Relaxed surfaces of GaSbMgSe (Pmn21)

Miller indices refer to the conventional cell with roughly a = 4.3 Å, b = 8.5 Å, c = 6.0 Å. A slab's termination, or an adsorbate's site, needn't be the most stable one. Unless it was free, the lattice is the bulk crystal's, which may come from another functional.

A (010) slab (4 Ga, 4 Mg, 4 Sb and 4 Se atoms), relaxed in r2SCAN+rVV10 with the first 8 atoms held:
16
Lattice="4.2682 0 0 0 6.0716 0 0 0 29.2932" pbc="T T F"
Sb 2.134 4.585 11.362
Ga 0 0.032 11.486
Ga 2.134 3.068 13.496
Sb 0 1.549 13.62
Se 2.134 4.339 15.673
Mg 0 5.804 15.76
Mg 2.134 2.768 17.735
Se 0 1.303 17.822
Se 2.134 4.268 7.073
Mg 0 5.402 7.727
Mg 2.134 2.806 9.151
Se 0 1.337 9.312
Sb 2.134 4.627 19.832
Ga 0 0.062 20.059
Ga 2.134 2.734 21.587
Sb 0 1.424 22.332

A (010) slab (4 Ga, 4 Mg, 4 Sb and 4 Se atoms), relaxed in r2SCAN+rVV10:
16
Lattice="4.2682 0 0 0 6.0716 0 0 0 29.3718" pbc="T T F"
Se 0 1.234 7.127
Mg 2.134 2.462 7.662
Ga 0 0.118 9.335
Sb 2.134 4.664 9.335
Sb 0 1.596 11.524
Ga 2.134 3.132 11.467
Se 2.134 4.393 13.636
Mg 0 5.862 13.671
Se 0 1.358 15.736
Mg 2.134 2.826 15.701
Sb 2.134 4.632 17.848
Ga 0 0.096 17.905
Sb 0 1.628 20.037
Ga 2.134 3.154 20.037
Mg 0 5.498 21.71
Se 2.134 4.27 22.245

A (122) slab (10 Ga, 10 Mg, 10 Sb and 10 Se atoms), relaxed in r2SCAN+rVV10 with the first 8 atoms held:
40
Lattice="10.4565 0 0 3.5255 9.8643 0 0 0 23.1569" pbc="T T F"
Mg 9.713 7.839 11.438
Se 7.109 0.394 11.519
Mg 6.342 5.329 11.515
Se 7.122 7.799 11.508
Ga 9.619 0.279 11.717
Ga 2.562 2.78 11.658
Sb 10.401 2.782 11.654
Sb 3.545 5.21 11.719
Se 7.084 0.594 7.143
Sb 3.384 5.397 7.131
Sb 6.916 7.928 7.059
Se 10.637 2.997 7.183
Mg 9.516 0.763 7.656
Mg 9.616 8.216 7.671
Ga 5.906 5.685 7.802
Ga 2.463 3.102 7.927
Mg 6.361 1.652 9.334
Se 7.112 4.158 9.324
Mg 9.715 4.196 9.28
Se 10.64 6.599 9.364
Ga 6.146 8.856 9.414
Ga 2.702 6.407 9.528
Sb 3.568 1.463 9.588
Sb 3.533 8.895 9.558
Se 3.575 1.609 13.632
Se 7.109 4.004 13.592
Mg 6.194 1.562 13.707
Sb 10.451 6.382 13.724
Mg 6.287 9.02 13.697
Ga 2.609 6.462 13.87
Sb 3.494 8.935 13.909
Ga 9.636 3.871 13.961
Mg 5.982 5.575 15.24
Mg 2.372 3.107 15.354
Ga 9.438 8.077 15.38
Ga 9.176 0.664 15.572
Se 3.546 5.319 15.843
Se 7.074 7.785 15.808
Sb 6.694 0.479 16.298
Sb 10.215 2.932 16.322

A (100) slab (6 Ga, 6 Mg, 6 Sb and 6 Se atoms), relaxed in r2SCAN+rVV10:
24
Lattice="6.0716 0 0 0 8.5132 0 0 0 24.9905" pbc="T T F"
Sb 4.757 7.486 6.792
Se 4.306 3.155 7.142
Mg 3.146 5.373 7.644
Ga 3.387 0.983 7.669
Mg 5.744 3.267 9.25
Ga 5.934 7.487 9.165
Se 1.206 5.349 9.314
Sb 1.417 1.089 9.352
Se 4.239 3.19 11.395
Sb 4.495 7.381 11.382
Ga 2.981 1.006 11.476
Mg 2.653 5.253 11.474
Mg 5.689 3.261 13.516
Ga 6.017 7.507 13.515
Sb 1.46 1.132 13.609
Se 1.204 5.323 13.595
Sb 4.453 7.424 15.639
Se 4.242 3.164 15.677
Mg 2.708 5.246 15.741
Ga 2.898 1.026 15.825
Mg 0.11 3.14 17.347
Ga 0.351 7.531 17.321
Se 1.27 5.359 17.848
Sb 1.721 1.028 18.199

A (011) slab (12 Ga, 12 Mg, 12 Sb and 12 Se atoms), relaxed in r2SCAN+rVV10 with the first 16 atoms held:
48
Lattice="8.5364 0 0 0 10.4565 0 0 0 28.0749" pbc="T T F"
Se 0 3.347 12.103
Se 4.268 3.347 12.103
Ga 0 0.837 12.333
Ga 4.268 0.837 12.333
Mg 2.134 4.269 13.246
Mg 6.402 4.269 13.246
Se 2.134 6.86 13.327
Se 6.402 6.86 13.327
Mg 0 7.639 14.571
Mg 4.268 7.639 14.571
Sb 0 10.437 14.807
Sb 4.268 10.437 14.807
Ga 2.134 0.963 15.972
Ga 6.402 0.963 15.972
Sb 2.134 3.581 15.967
Sb 6.402 3.581 15.967
Se 0 0.06 6.943
Se 4.268 0.063 6.946
Mg 2.132 1.245 7.775
Mg 6.404 1.245 7.775
Se 2.134 3.649 8.298
Se 6.403 3.649 8.298
Ga 0 9.543 9.109
Ga 4.268 9.545 9.11
Mg 0 4.06 9.518
Mg 4.268 4.061 9.516
Sb 0 6.967 9.723
Sb 4.268 6.971 9.731
Sb 2.133 0.023 10.866
Sb 6.404 0.023 10.866
Ga 2.13 7.805 11.032
Ga 6.406 7.805 11.032
Se 4.268 6.856 17.033
Se 0 6.924 17.143
Ga 0 4.428 17.256
Ga 4.268 4.359 17.253
Se 2.067 10.325 18.303
Se 6.469 10.325 18.303
Mg 2.2 7.664 18.373
Mg 6.337 7.664 18.373
Mg 4.268 0.842 18.998
Mg 0 1.157 19.011
Sb 4.268 3.463 19.791
Sb 0 3.808 19.88
Ga 2.277 4.996 20.418
Ga 6.259 4.996 20.418
Sb 2.832 7.35 21.169
Sb 5.704 7.35 21.169

A (011) slab (12 Ga, 12 Mg, 12 Sb and 12 Se atoms), relaxed in r2SCAN+rVV10 with the first 16 atoms held:
48
Lattice="8.5364 0 0 0 10.4565 0 0 0 28.0749" pbc="T T F"
Se 0 3.347 12.103
Se 4.268 3.347 12.103
Ga 0 0.837 12.333
Ga 4.268 0.837 12.333
Mg 2.134 4.269 13.246
Mg 6.402 4.269 13.246
Se 2.134 6.86 13.327
Se 6.402 6.86 13.327
Mg 0 7.639 14.571
Mg 4.268 7.639 14.571
Sb 0 10.437 14.807
Sb 4.268 10.437 14.807
Ga 2.134 0.963 15.972
Ga 6.402 0.963 15.972
Sb 2.134 3.581 15.967
Sb 6.402 3.581 15.967
Se 0 10.41 6.853
Se 4.268 10.409 6.86
Mg 2.133 1.149 7.653
Mg 6.404 1.149 7.653
Se 2.134 3.519 8.309
Se 6.403 3.519 8.309
Ga 0 9.531 9.069
Ga 4.268 9.532 9.075
Mg 0 4.008 9.498
Mg 4.268 4.009 9.495
Sb 0 6.924 9.684
Sb 4.268 6.928 9.694
Sb 2.131 10.396 10.857
Sb 6.405 10.396 10.857
Ga 2.13 7.731 11.012
Ga 6.407 7.731 11.012
Se 4.268 6.868 17.035
Se 0 6.931 17.143
Ga 0 4.435 17.26
Ga 4.268 4.375 17.252
Se 2.062 10.326 18.323
Se 6.475 10.326 18.323
Mg 2.197 7.67 18.376
Mg 6.339 7.67 18.376
Mg 4.268 0.873 18.935
Mg 0 1.185 18.977
Sb 4.268 3.469 19.788
Sb 0 3.815 19.886
Ga 2.28 4.994 20.437
Ga 6.256 4.994 20.437
Sb 2.832 7.356 21.169
Sb 5.704 7.356 21.169
